Relaxed point defects in SrLaGaO4 (P212121)

Each is one defect in a periodic cell, named by the atoms that it adds and removes. Nearby atoms may have rearranged, and its site needn't be the most stable one. Unless it was free, the lattice is the bulk crystal's, which may come from another functional.

One O vacancy (Ga16La16O63Sr16, charge +2), loosely relaxed in r2SCAN:
111
Lattice="0 7.1571 -9.888 0 7.1571 9.888 11.7372 7.1571 0" pbc="T T T"
Ga 11.712 14.567 -9.013
O 1.41 7.263 -7.869
La 3.031 9.064 -7.871
O 10.349 13.95 -7.887
O 7.307 10.404 -6.976
O 4.449 10.755 -6.912
La 8.682 12.559 -6.93
Ga 5.943 10.937 -5.836
Sr 0.048 7.65 -5.688
O 2.85 8.082 -5.546
O 8.779 15.186 -5.541
O 6.581 12.595 -5.312
O 0.82 5.387 -5.227
O 3.598 12.485 -4.589
O 9.594 12.481 -4.616
O 5.776 9.821 -4.376
O 11.464 16.999 -4.276
Sr 3.053 10.181 -4.171
Sr 8.949 10.177 -4.19
Ga 3.013 6.978 -4.061
Ga 8.845 14.079 -4.052
O 7.386 7.155 -3.179
O 1.473 7.178 -3.064
O 7.288 14.379 -3.085
La 5.708 12.487 -2.99
La 11.624 12.455 -2.934
O 4.319 7.447 -2.816
O 10.133 14.523 -2.767
O 4.179 14.596 -2.708
O 1.529 3.764 -2.167
O 7.41 11.068 -2.151
O 1.56 10.877 -2.133
La 0.113 1.702 -2.022
La 5.988 8.933 -2.041
La 5.916 16.073 -1.976
La 0.077 8.826 -1.932
O 10.252 10.689 -1.949
O 4.381 10.783 -1.908
O 10.227 17.933 -1.835
Ga 2.819 3.315 -0.889
Ga 2.881 10.445 -0.878
Ga 8.72 10.492 -0.944
Sr 8.574 6.538 -0.805
Sr 2.824 6.575 -0.809
Sr 8.57 13.738 -0.839
Ga 8.707 17.62 -0.847
O 5.995 6.302 -0.674
O 0.196 6.32 -0.569
O 0.277 13.444 -0.589
O 5.884 13.515 -0.593
Sr 2.998 13.748 -0.623
O 2.142 1.678 -0.354
O 8.014 8.865 -0.424
O 2.147 8.842 -0.294
O 7.954 16.018 -0.315
O 10.991 9.013 0.313
O 5.109 9.054 0.283
O 5.048 16.225 0.363
O 10.948 16.163 0.39
O 8.81 11.604 0.534
O 3.007 11.551 0.615
O 8.785 18.711 0.641
O 2.743 4.352 0.659
Sr 5.837 4.155 0.808
Ga 5.838 7.44 0.783
Sr 5.718 11.317 0.777
Sr 11.629 11.347 0.827
Ga 5.799 14.62 0.904
Ga 11.717 14.56 0.927
Sr 11.578 18.447 0.885
O 4.464 6.864 1.871
O 7.304 7.094 1.855
La 8.906 8.923 1.896
La 3.071 9.05 2
O 10.323 13.936 1.998
O 4.39 14.123 2.031
O 7.257 14.286 1.98
La 8.923 16.118 1.984
O 1.38 7.226 2.133
O 7.241 10.373 2.786
La 8.681 12.512 2.813
La 2.952 5.519 2.924
O 1.416 10.494 2.876
O 10.242 10.623 2.881
O 4.458 10.82 3.043
La 2.81 12.623 2.966
O 10.297 17.855 3.044
O 1.313 3.846 3.392
Ga 5.999 10.96 4.044
Sr 6.023 7.766 4.081
Ga 0.072 10.95 4.081
Ga 11.419 10.985 4.205
Sr 6.019 14.764 4.205
Sr 11.647 14.857 4.193
O 3.287 8.104 4.316
O 8.983 15.097 4.336
O 6.943 12.464 4.658
O 10.172 12.467 5.051
O 3.855 12.586 5.216
O 11.583 16.972 5.525
O 5.843 9.902 5.562
Sr 3.157 10.27 5.684
Ga 3.032 7.017 5.796
Sr 8.815 10.176 5.774
Ga 8.967 13.99 5.797
O 1.258 7.108 6.31
La 5.77 12.479 6.945
La 11.673 12.425 7.166
O 10.161 14.38 7.157
O 7.417 11.01 7.809
O 4.348 10.826 8.017

One O vacancy (Ga16La16O63Sr16, charge +1, atomic moments summing to 0.6 μB), relaxed in r2SCAN:
111
Lattice="0 7.1571 -9.888 0 7.1571 9.888 11.7372 7.1571 0" pbc="T T T"
Ga 11.699 14.558 -9.039
O 1.447 7.167 -7.97
La 3.037 9.021 -7.928
O 10.349 13.984 -7.883
O 7.303 10.455 -6.982
O 4.464 10.72 -6.926
La 8.692 12.579 -6.919
Sr 0.157 7.76 -5.758
Ga 5.933 10.962 -5.837
O 2.887 8.012 -5.562
O 8.797 15.179 -5.546
O 0.769 5.452 -5.275
O 6.532 12.623 -5.304
O 3.48 12.403 -4.625
O 9.552 12.463 -4.592
O 5.759 9.881 -4.348
O 11.678 17.076 -4.315
Ga 3.003 6.923 -4.062
Sr 3.051 10.11 -4.103
Sr 8.944 10.18 -4.139
Ga 8.864 14.089 -4.048
O 1.481 7.195 -3.056
O 7.34 7.212 -3.122
O 7.314 14.343 -3.068
La 5.73 12.466 -2.971
La 11.625 12.478 -2.959
O 4.311 7.447 -2.839
O 4.207 14.513 -2.759
O 10.162 14.571 -2.794
O 1.551 3.821 -2.171
O 1.529 10.963 -2.05
O 7.408 11.046 -2.1
La 0.111 1.738 -2.019
La 5.974 8.911 -2
La 5.953 16.051 -1.996
La 0.107 8.86 -1.925
O 10.254 10.748 -1.901
O 4.363 10.766 -1.892
O 10.248 17.906 -1.858
Ga 2.848 3.319 -0.925
Ga 2.866 10.457 -0.851
Ga 8.727 10.498 -0.892
Ga 8.71 17.639 -0.876
Sr 2.821 6.574 -0.818
Sr 8.602 6.578 -0.789
Sr 8.597 13.724 -0.816
O 5.995 6.304 -0.652
Sr 2.903 13.712 -0.692
O 0.171 6.316 -0.56
O 0.209 13.455 -0.633
O 5.931 13.465 -0.59
O 2.157 1.682 -0.414
O 8.008 8.882 -0.363
O 2.152 8.837 -0.302
O 7.992 16.02 -0.339
O 5.092 9.025 0.336
O 10.984 9.019 0.332
O 5.079 16.187 0.335
O 10.97 16.166 0.398
O 2.903 4.395 0.584
O 3.005 11.562 0.631
O 8.854 11.589 0.601
O 8.805 18.738 0.61
Sr 5.771 4.15 0.785
Ga 5.82 7.405 0.83
Sr 5.711 11.304 0.813
Sr 11.588 11.323 0.814
Sr 11.578 18.466 0.843
Ga 5.811 14.581 0.89
Ga 11.703 14.55 0.94
O 4.444 6.798 1.911
O 7.304 7.134 1.895
La 3.051 8.996 2.02
La 8.925 8.978 1.964
O 4.441 14.054 2.045
O 7.287 14.31 1.965
La 8.92 16.148 1.986
O 1.374 7.168 2.129
O 10.319 13.983 2.055
O 7.261 10.42 2.848
O 1.422 3.376 2.941
La 2.904 5.412 2.889
O 1.416 10.473 2.896
La 8.694 12.549 2.934
O 10.296 10.665 3.044
O 4.44 10.754 3.039
La 2.822 12.586 2.969
O 10.302 17.896 3.013
Ga 0.042 3.887 4.095
Sr 6.006 7.779 4.094
Ga 0.062 10.987 4.066
Ga 5.958 10.979 4.058
Sr 5.973 14.852 4.166
Sr 11.643 14.882 4.22
O 3.271 8.053 4.319
O 8.931 15.185 4.362
O 6.733 12.575 4.598
O 3.766 12.489 5.271
O 9.738 12.503 5.266
O 11.58 17.032 5.531
O 5.805 9.894 5.558
Sr 3.138 10.192 5.699
Sr 8.981 10.191 5.727
Ga 3.004 6.951 5.778
Ga 8.905 14.073 5.848
O 1.273 7.178 6.391
La 5.778 12.479 6.921
La 11.611 12.44 7.063
O 10.153 14.538 7.159
O 7.422 10.998 7.772
O 4.381 10.78 7.98

One Sr vacancy (Ga16La16O64Sr15, charge -2), loosely relaxed in r2SCAN:
111
Lattice="0 7.1571 -9.888 0 7.1571 9.888 11.7372 7.1571 0" pbc="T T T"
Ga 11.664 14.548 -9
O 1.514 7.006 -8.172
O 10.16 13.882 -8.164
La 2.995 8.947 -7.88
O 7.24 10.476 -7.045
O 4.406 10.718 -6.855
La 8.672 12.588 -6.904
Ga 5.923 10.963 -5.829
O 8.623 15.182 -5.563
O 3.217 8.074 -5.539
O 6.626 12.587 -5.295
O 1.021 5.157 -5.148
O 3.714 12.482 -4.611
O 9.591 12.489 -4.578
O 5.802 9.884 -4.332
O 11.634 17.228 -4.195
Ga 3.055 6.972 -4.062
Sr 3.125 10.18 -4.143
Sr 9.009 10.17 -4.137
Ga 8.895 14.126 -4.074
O 7.345 14.334 -3.065
O 1.57 7.201 -2.996
O 7.355 7.178 -3.019
La 5.771 12.475 -2.964
La 11.658 12.559 -3.046
O 4.354 7.433 -2.776
O 4.316 14.549 -2.812
O 10.141 14.647 -2.793
O 1.546 3.878 -2.126
O 7.444 11.014 -2.09
O 1.582 11.072 -2.061
La 0.11 1.754 -1.987
La 0.126 8.933 -2.027
La 6.016 8.895 -1.959
La 5.956 16.041 -2.007
O 4.401 10.742 -1.924
O 10.277 10.785 -1.911
O 10.251 17.971 -1.824
Ga 2.854 3.35 -0.897
Ga 2.893 10.486 -0.885
Ga 8.769 10.506 -0.872
Ga 8.698 17.613 -0.898
Sr 2.771 6.586 -0.815
Sr 2.684 13.702 -0.773
Sr 8.643 13.734 -0.837
Sr 8.743 6.581 -0.715
O 0.06 13.508 -0.672
O 0.078 6.325 -0.617
O 5.974 6.27 -0.567
O 5.994 13.441 -0.608
O 2.166 1.725 -0.38
O 2.158 8.875 -0.368
O 7.985 15.997 -0.356
O 8.076 8.883 -0.323
O 5.104 9.02 0.349
O 10.931 16.194 0.324
O 11.012 9.05 0.406
O 5.071 16.162 0.358
O 3.002 4.456 0.582
O 3.084 11.557 0.606
O 8.92 11.62 0.602
O 8.755 18.672 0.614
Sr 5.697 4.132 0.823
Sr 5.666 11.335 0.837
Sr 11.561 11.359 0.812
Sr 11.459 18.521 0.767
Ga 5.796 7.393 0.895
Ga 5.795 14.544 0.87
Ga 11.657 14.589 0.861
O 1.432 7.145 1.89
O 7.291 14.305 1.932
O 7.279 7.162 1.955
La 3.033 9.004 1.97
La 8.957 8.971 2.03
O 4.481 13.956 2.046
La 8.876 16.158 1.986
O 4.454 6.891 2.089
O 10.34 14.052 2.078
O 1.311 10.434 2.703
O 1.405 3.336 2.794
O 7.235 10.475 2.821
La 2.809 5.41 2.949
La 2.762 12.584 2.969
La 8.679 12.586 2.971
O 4.381 10.723 3.075
O 10.269 10.734 3.08
O 10.256 17.903 3.056
Ga 0.082 10.887 4.037
Ga 0.098 3.708 4.056
Sr 0.141 7.663 4.116
Sr 6.017 7.734 4.143
Ga 5.927 10.974 4.065
Sr 5.901 14.848 4.142
O 8.742 15.194 4.347
O 2.854 8.069 4.354
O 0.792 5.395 4.531
O 6.679 12.58 4.6
O 3.83 12.531 5.291
O 9.58 12.493 5.291
O 5.751 9.863 5.535
O 11.612 16.907 5.494
Sr 9.048 10.167 5.733
Sr 3.027 10.29 5.718
Ga 3.009 6.951 5.827
Ga 8.864 14.103 5.841
O 1.468 7.179 6.811
La 5.785 12.48 6.944
La 11.627 12.456 6.887
O 10.171 14.618 7.059
O 7.423 10.939 7.723
O 4.378 10.769 7.977

One La vacancy (Ga16La15O64Sr16, charge -3), loosely relaxed in r2SCAN:
111
Lattice="0 7.1571 -9.888 0 7.1571 9.888 11.7372 7.1571 0" pbc="T T T"
Ga 11.647 14.494 -8.928
O 1.466 7.211 -7.94
La 3.07 9.018 -7.916
O 10.334 14.08 -7.681
O 4.465 10.79 -6.983
La 8.695 12.515 -6.966
O 7.26 10.35 -6.919
Ga 5.886 10.955 -5.812
Sr 0.261 7.806 -5.559
O 2.876 8.077 -5.49
O 8.651 15.195 -5.527
O 0.749 5.436 -5.362
O 6.599 12.584 -5.3
O 3.663 12.385 -4.611
O 9.511 12.377 -4.644
O 5.74 9.833 -4.351
O 0.142 10.085 -4.371
Ga 3.045 6.898 -4.051
Sr 8.988 10.094 -4.146
Ga 8.815 14.005 -4.109
Sr 2.848 10.166 -3.974
Sr 9.42 17.071 -3.846
O 1.5 7.067 -3.105
O 7.381 7.125 -3.031
La 5.738 12.432 -2.96
La 11.583 12.57 -2.991
O 7.324 14.284 -3.036
O 10.158 14.594 -2.999
O 4.29 14.524 -2.868
O 4.329 7.377 -2.786
O 1.521 3.843 -2.194
O 7.417 10.941 -2.163
La 0.101 1.765 -1.982
La 6.004 8.85 -1.985
O 1.781 11.508 -1.958
La 5.953 16.009 -1.996
O 4.446 10.674 -1.904
O 10.24 10.733 -1.914
O 10.211 18.206 -1.678
Ga 2.828 3.448 -0.922
Sr 2.477 6.828 -0.851
Ga 8.716 10.512 -0.893
Sr 8.718 6.567 -0.796
Ga 2.965 10.635 -0.836
Sr 2.713 13.77 -0.839
Sr 8.913 13.909 -0.848
Ga 8.666 17.679 -0.83
O 6.047 6.282 -0.604
O 11.654 13.304 -0.562
O 5.867 13.435 -0.603
O 0.086 13.451 -0.543
O 2.136 1.819 -0.332
O 8.03 8.876 -0.347
O 7.933 16.047 -0.335
O 2.099 9.163 -0.189
O 10.922 8.945 0.347
O 5.115 9.002 0.342
Sr 0.103 10.87 0.32
O 5.076 16.155 0.348
O 10.666 15.992 0.443
O 2.965 4.611 0.501
O 8.835 11.628 0.575
O 8.477 18.785 0.644
O 3.18 11.728 0.651
Sr 5.819 4.124 0.772
Sr 11.569 11.237 0.784
Sr 5.806 11.309 0.808
Ga 5.833 7.375 0.87
Ga 5.798 14.531 0.884
Ga 11.589 14.483 0.866
O 1.476 7.181 1.755
O 7.337 7.14 1.916
O 7.302 14.223 1.918
La 3.122 9.013 1.995
La 8.922 8.96 2.013
La 8.891 16.076 2.03
O 4.543 6.923 2.137
O 10.408 13.906 2.209
O 4.498 14.116 2.175
O 1.426 3.392 2.761
O 1.428 10.418 2.849
O 7.234 10.444 2.825
La 2.85 5.459 2.892
La 2.816 12.59 2.939
O 10.284 17.839 2.942
O 4.448 10.749 3.019
O 10.333 10.687 3.007
La 8.699 12.514 3.016
Ga 0.115 3.93 3.984
Ga 0.04 10.988 3.973
Sr 6.07 7.736 4.134
Sr 0.215 7.801 4.066
Ga 5.949 10.955 4.082
Sr 6.039 14.874 4.14
O 2.871 7.987 4.314
O 8.738 15.083 4.364
O 0.81 5.55 4.517
O 6.64 12.581 4.614
O 3.748 12.452 5.245
O 9.578 12.336 5.336
O 5.661 9.833 5.523
O 11.605 17.038 5.469
Sr 3.073 10.157 5.728
Ga 2.97 6.865 5.796
Ga 8.896 13.976 5.845
O 1.463 7.273 6.793
La 5.767 12.424 6.945
La 11.665 12.472 6.936
O 10.199 14.575 7.04
O 7.398 10.895 7.725
O 4.37 10.717 7.959

One Ga vacancy (Ga15La16O64Sr16, charge -3), loosely relaxed in r2SCAN:
111
Lattice="0 7.1571 -9.888 0 7.1571 9.888 11.7372 7.1571 0" pbc="T T T"
Ga 11.662 14.588 -9.028
O 1.442 7.171 -8.008
La 3.067 9.04 -7.907
O 10.315 13.972 -7.911
O 7.296 10.457 -7.088
O 4.523 10.709 -6.919
La 8.703 12.576 -6.897
Sr 0.135 7.932 -5.832
Ga 5.975 10.943 -5.833
O 2.818 8.068 -5.495
O 8.951 15.134 -5.531
O 0.706 5.528 -5.325
O 6.767 12.524 -5.276
O 3.974 12.513 -4.756
O 9.593 12.437 -4.564
Sr 2.391 10.421 -4.47
O 6.105 9.822 -4.358
O 0.064 9.681 -4.102
Sr 8.793 10.227 -4.136
Ga 2.99 6.964 -4.026
Ga 8.89 14.067 -4.028
O 7.338 7.134 -3.089
O 7.323 14.295 -3.078
La 5.696 12.432 -2.99
La 11.614 12.479 -2.951
O 1.517 7.106 -2.927
O 4.265 14.5 -2.911
O 4.35 7.342 -2.799
O 10.143 14.499 -2.701
O 1.554 3.864 -2.122
La 0.117 8.88 -1.954
La 5.959 8.892 -2.012
O 10.169 10.725 -2.013
O 1.532 11.137 -2.042
O 7.369 11.057 -1.989
La 5.956 16.005 -2.047
La 0.099 1.808 -1.943
O 4.382 10.73 -1.94
O 10.249 17.963 -1.891
Ga 2.864 3.361 -0.901
Sr 8.611 6.518 -0.851
Ga 2.871 10.532 -0.915
Ga 8.745 10.463 -0.87
Ga 8.719 17.62 -0.922
Sr 2.759 6.586 -0.78
Sr 8.561 13.661 -0.816
Sr 2.776 13.796 -0.844
O 5.988 6.304 -0.591
O 0.066 13.498 -0.623
O 5.905 13.473 -0.604
O 0.119 6.206 -0.514
O 8.047 8.815 -0.397
O 2.17 8.911 -0.355
O 8.045 15.989 -0.375
O 2.155 1.762 -0.318
O 5.098 9.023 0.324
O 5.104 16.16 0.303
O 10.986 9.094 0.414
O 10.962 16.155 0.434
O 3.137 4.471 0.547
O 3.056 11.638 0.569
O 8.87 11.572 0.604
O 8.86 18.718 0.582
Sr 5.802 4.122 0.752
Sr 5.665 11.327 0.766
Sr 11.509 18.507 0.78
Ga 5.796 7.406 0.886
Ga 11.647 14.503 0.91
Ga 5.802 14.559 0.894
Sr 11.561 11.28 1.273
O 7.332 14.274 1.896
O 4.42 6.922 2.039
O 7.231 7.097 2.003
O 1.422 7.155 1.966
La 3.014 9.034 1.98
La 8.852 8.967 1.993
La 8.936 16.135 1.98
O 10.368 13.957 2.156
O 4.515 14.059 2.151
O 7.134 10.455 2.714
O 1.369 10.556 2.787
O 1.584 3.341 2.883
La 2.836 5.38 2.91
O 4.354 10.751 3.028
La 8.695 12.462 2.974
La 2.787 12.624 2.985
O 10.286 17.881 3.037
O 10.052 10.559 3.108
Ga 5.905 10.894 4.027
Ga 0.064 11.021 4.05
Sr 5.723 7.538 4.221
Sr 0.164 7.679 4.17
Sr 6.083 14.856 4.156
O 2.951 8.053 4.332
O 8.733 15.241 4.349
O 6.639 12.513 4.583
O 1.317 5.648 4.935
O 3.656 12.473 5.289
O 9.708 12.587 5.251
O 5.701 9.792 5.493
O 0.062 9.868 5.497
Sr 9.449 10.161 5.523
Ga 2.837 6.781 5.738
Sr 3.027 10.113 5.75
Ga 8.897 14.139 5.824
La 5.737 12.435 6.89
La 11.655 12.561 6.92
O 1.506 7.361 6.953
O 10.171 14.635 7.083
O 4.358 10.695 7.914
O 7.326 11.018 7.872

One Ga vacancy (Ga15La16O64Sr16, charge -2, atomic moments summing to 0.9 μB), loosely relaxed in r2SCAN:
111
Lattice="0 7.1571 -9.888 0 7.1571 9.888 11.7372 7.1571 0" pbc="T T T"
Sr 5.862 11.279 -9.113
Ga 11.674 14.589 -9.031
O 1.441 7.241 -7.983
O 10.302 13.965 -7.953
La 3.071 9.075 -7.944
O 7.316 10.454 -7.08
O 4.534 10.745 -6.925
La 8.716 12.571 -6.899
Sr 0.205 8.059 -5.819
Ga 5.998 10.937 -5.84
O 2.801 8.123 -5.471
O 8.794 15.096 -5.538
O 0.7 5.546 -5.327
O 6.704 12.56 -5.294
O 3.866 12.516 -4.691
O 9.571 12.421 -4.548
O 6.094 9.818 -4.37
Sr 2.476 10.412 -4.376
Sr 8.865 10.177 -4.134
Ga 2.997 6.992 -4.025
O 0.044 9.766 -4.035
Ga 8.867 14.043 -4.017
O 7.346 7.135 -3.071
O 7.307 14.31 -3.059
La 5.724 12.445 -2.986
La 11.622 12.481 -2.961
O 1.516 7.115 -2.928
O 4.353 7.354 -2.795
O 4.252 14.552 -2.816
O 10.131 14.517 -2.72
O 1.56 3.821 -2.183
La 0.103 1.774 -1.975
La 5.962 8.905 -2.04
O 4.364 10.728 -2.003
O 10.208 10.685 -2.002
O 7.394 11.071 -2.013
O 1.549 11.174 -1.986
La 5.955 16.035 -2.021
La 0.113 8.857 -1.923
O 10.256 17.934 -1.803
Ga 2.855 3.347 -0.93
Ga 2.904 10.51 -0.905
Ga 8.76 10.47 -0.88
Sr 2.728 13.699 -0.87
Ga 8.697 17.604 -0.892
Sr 8.603 6.541 -0.814
Sr 2.784 6.585 -0.78
Sr 8.556 13.671 -0.789
O 5.97 6.277 -0.603
O 0.108 13.511 -0.635
O 5.897 13.456 -0.587
O 0.124 6.196 -0.507
O 2.183 1.706 -0.413
O 8.032 8.837 -0.404
O 2.16 8.909 -0.351
O 8.002 15.99 -0.335
O 5.085 9.028 0.288
O 5.112 16.184 0.323
O 11.02 9.103 0.397
O 10.933 16.118 0.447
O 3.03 4.423 0.567
O 3.121 11.624 0.574
O 8.873 11.557 0.612
O 8.804 18.726 0.589
Ga 5.799 7.416 0.848
Sr 5.704 11.309 0.797
Sr 11.467 18.491 0.762
Ga 11.656 14.482 0.929
Ga 5.793 14.564 0.896
Sr 11.565 11.299 1.282
O 7.261 7.079 1.928
O 7.319 14.241 1.901
O 4.45 6.962 2.043
O 1.433 7.173 1.983
La 8.87 8.952 1.964
La 3.016 9.054 1.98
La 8.926 16.097 2.009
O 10.384 13.906 2.172
O 4.491 14.126 2.168
O 7.12 10.381 2.757
O 1.363 10.59 2.768
La 2.893 5.42 2.895
O 1.589 3.388 2.971
La 8.691 12.438 2.991
La 2.776 12.655 2.966
O 10.28 17.873 3.032
O 10.055 10.505 3.133
O 4.342 10.772 3.057
Ga 5.898 10.921 4.043
Ga 0.061 11.037 4.039
Sr 5.977 7.674 4.126
Sr 6.053 14.835 4.144
Sr 0.122 7.698 4.194
O 2.946 8.096 4.321
O 8.771 15.197 4.346
O 6.665 12.52 4.58
O 1.158 5.516 4.822
O 3.691 12.534 5.25
O 9.657 12.517 5.284
O 5.69 9.823 5.516
O 0.004 9.877 5.486
Sr 9.366 10.106 5.55
Ga 3.017 6.918 5.747
Sr 3.075 10.208 5.708
Ga 8.888 14.098 5.831
O 1.428 7.161 6.689
La 5.755 12.447 6.903
La 11.577 12.433 6.934
O 10.178 14.606 7.073
O 7.362 10.995 7.831
O 4.369 10.75 7.932

One interstitial O atom (Ga16La16O65Sr16, charge -2), loosely relaxed in r2SCAN:
113
Lattice="0 7.1571 -9.888 0 7.1571 9.888 11.7372 7.1571 0" pbc="T T T"
Sr 5.719 11.138 -9.132
Ga 11.705 14.565 -9.013
O 1.432 7.25 -7.892
La 3.15 9.029 -7.842
O 10.376 14.058 -7.791
O 4.538 10.932 -6.89
La 8.718 12.618 -6.884
O 7.703 10.57 -6.354
Ga 6.008 11.013 -5.778
Sr 0.045 7.732 -5.749
Sr 5.917 7.757 -5.704
O 3.109 8.048 -5.542
O 8.825 15.16 -5.536
O 0.764 5.453 -5.311
O 6.527 12.734 -5.268
O 3.616 12.47 -4.553
O 9.599 12.452 -4.573
O 5.712 9.947 -4.275
O 11.625 17.028 -4.319
Sr 8.992 10.109 -4.24
Sr 3.086 10.186 -4.117
Ga 3.044 6.945 -4.048
Ga 8.883 14.068 -4.032
O 1.495 7.193 -3.088
O 7.358 14.381 -3.065
O 7.346 7.199 -3.026
La 5.708 12.544 -2.991
La 11.638 12.45 -2.966
O 4.3 14.728 -3.006
O 4.331 7.435 -2.789
O 10.206 14.57 -2.827
O 1.508 10.947 -2.153
O 1.57 3.806 -2.095
La 5.951 16.071 -2.055
La 0.093 1.728 -1.99
La 0.107 8.879 -1.982
O 10.235 10.722 -2.013
La 5.979 8.964 -1.947
O 4.361 10.815 -1.888
O 7.374 11.172 -1.941
O 10.231 17.929 -1.809
Ga 2.922 3.242 -0.853
Ga 8.777 10.475 -0.917
Ga 2.826 10.556 -0.905
Ga 8.679 17.61 -0.859
Sr 2.752 6.534 -0.795
Sr 8.622 6.542 -0.797
Sr 8.494 13.643 -0.763
O 5.76 13.657 -0.728
Sr 3.078 13.971 -0.71
O 0.126 6.231 -0.601
O 5.921 6.266 -0.551
O 11.66 20.563 -0.566
O 8.047 8.843 -0.451
O 2.2 8.891 -0.37
O 7.896 16.004 -0.377
O 1.935 1.781 -0.24
O 4.651 16.115 -0.008
O 10.904 8.985 0.311
O 10.922 16.113 0.277
O 5.172 9.092 0.362
O 2.973 4.41 0.614
O 9.08 11.446 0.616
O 2.941 11.661 0.562
O 8.621 18.66 0.675
Sr 0.002 4.043 0.798
Sr 5.661 11.549 0.802
Sr 11.53 18.396 0.783
Ga 5.802 7.42 0.89
Ga 11.624 14.51 0.864
Ga 5.845 14.72 0.908
O 7.381 13.704 1.509
O 1.452 7.145 1.847
O 7.339 7.185 1.891
La 3.063 9.034 1.936
La 8.941 9.023 1.908
O 4.4 13.927 1.872
La 8.665 16.12 2.05
O 4.475 7.006 2.132
O 10.355 14.065 2.134
O 6.277 16.107 2.096
O 1.422 10.498 2.803
O 7.289 10.408 2.896
La 8.738 12.523 2.933
La 2.8 12.605 2.931
O 10.348 17.875 2.94
O 1.513 3.308 2.997
La 2.86 5.478 2.981
O 10.393 10.652 3.015
O 4.428 10.762 3.014
Ga 0.08 10.984 4.008
Ga 5.946 11.023 4.035
Ga 0.099 3.832 4.104
Sr 0.11 7.751 4.068
Sr 6.099 7.843 4.09
O 2.726 8.025 4.322
O 8.662 15.04 4.281
O 0.735 5.485 4.624
O 6.655 12.625 4.586
O 9.571 12.389 5.348
O 3.722 12.484 5.268
O 5.789 9.93 5.525
O 11.685 17.034 5.489
Sr 3.099 10.183 5.734
Ga 2.919 6.946 5.817
Sr 8.967 10.137 5.774
Ga 8.831 14.012 5.811
La 5.754 12.507 6.927
O 1.505 7.162 6.97
La 11.615 12.497 6.975
O 10.186 14.602 6.957
O 7.421 11.039 7.778
O 4.349 10.857 7.932

One interstitial O atom (Ga16La16O65Sr16, charge -1, atomic moments summing to 0.9 μB), loosely relaxed in r2SCAN:
113
Lattice="0 7.1571 -9.888 0 7.1571 9.888 11.7372 7.1571 0" pbc="T T T"
Sr 5.775 11.158 -9.168
Ga 11.687 14.577 -9.024
O 1.43 7.217 -7.933
La 3.092 9.006 -7.875
O 10.368 14.093 -7.791
O 4.575 10.828 -6.967
La 8.722 12.645 -6.905
O 7.62 10.592 -6.512
Sr 0.086 7.739 -5.758
Ga 5.977 11.03 -5.784
Sr 5.883 7.727 -5.6
O 3.024 8.041 -5.546
O 8.784 15.181 -5.535
O 0.769 5.452 -5.304
O 6.552 12.717 -5.262
O 3.649 12.445 -4.594
O 9.591 12.467 -4.587
O 5.71 9.95 -4.291
O 11.631 17.027 -4.329
Sr 8.938 10.156 -4.231
Ga 3.014 6.935 -4.053
Sr 3.068 10.17 -4.097
Ga 8.871 14.08 -4.043
O 1.485 7.198 -3.068
O 7.335 7.208 -3.044
La 5.714 12.523 -2.98
La 11.62 12.466 -2.969
O 7.359 14.364 -3.039
O 4.304 14.681 -2.976
O 4.33 7.453 -2.829
O 10.188 14.584 -2.826
O 1.557 3.833 -2.129
O 1.513 10.955 -2.139
La 5.957 16.06 -2.057
La 0.093 1.743 -2.002
La 0.096 8.884 -1.973
O 10.238 10.743 -1.983
O 7.391 11.105 -2.033
La 5.977 8.955 -1.947
O 4.36 10.801 -1.872
O 10.236 17.925 -1.827
Ga 2.872 3.304 -0.881
Ga 2.824 10.538 -0.89
Ga 8.759 10.494 -0.917
Ga 8.689 17.636 -0.865
Sr 2.754 6.567 -0.799
Sr 8.643 6.566 -0.804
Sr 8.543 13.713 -0.778
Sr 3.008 13.914 -0.755
O 5.773 13.562 -0.702
O 0.105 6.261 -0.602
O 5.908 6.257 -0.562
O 11.691 20.577 -0.576
O 8.038 8.865 -0.42
O 7.905 16.04 -0.356
O 2.001 1.774 -0.29
O 2.168 8.891 -0.348
O 4.768 16.094 0.072
O 10.921 9.016 0.31
O 10.917 16.127 0.32
O 5.14 9.062 0.361
O 2.956 4.432 0.599
O 8.981 11.52 0.605
O 2.934 11.648 0.578
O 8.668 18.713 0.647
Sr 11.677 11.255 0.802
Sr 5.644 11.47 0.809
Sr 11.572 18.42 0.782
Ga 5.794 7.402 0.889
Ga 11.648 14.523 0.878
Ga 5.778 14.666 0.864
O 7.385 13.881 1.554
O 1.464 7.126 1.862
O 7.331 7.191 1.889
La 8.928 9.031 1.923
O 4.407 13.931 1.926
La 3.052 9.013 1.963
O 4.478 6.969 2.134
O 10.377 14.043 2.145
La 8.811 16.129 2.052
O 6.457 15.923 2.201
O 1.413 10.477 2.827
O 1.475 3.301 2.947
O 7.276 10.444 2.872
La 2.796 12.589 2.943
O 10.343 17.905 2.948
La 2.862 5.441 2.95
O 4.424 10.746 3.026
O 10.36 10.696 3.02
La 8.736 12.543 2.976
Ga 0.076 10.983 4.026
Ga 5.943 11.015 4.043
Ga 0.095 3.83 4.093
Sr 0.148 7.736 4.1
Sr 6.073 7.821 4.1
O 2.764 8.021 4.324
O 8.709 15.084 4.308
O 0.766 5.464 4.623
O 6.67 12.612 4.595
O 9.58 12.415 5.335
O 3.732 12.485 5.275
O 5.779 9.92 5.53
O 11.654 17.027 5.497
Sr 3.1 10.177 5.726
Ga 2.944 6.918 5.802
Sr 8.977 10.145 5.777
Ga 8.849 14.041 5.828
O 1.503 7.162 6.928
La 5.751 12.499 6.934
La 11.623 12.492 6.97
O 10.182 14.586 7.013
O 7.413 11.038 7.775
O 4.356 10.824 7.958
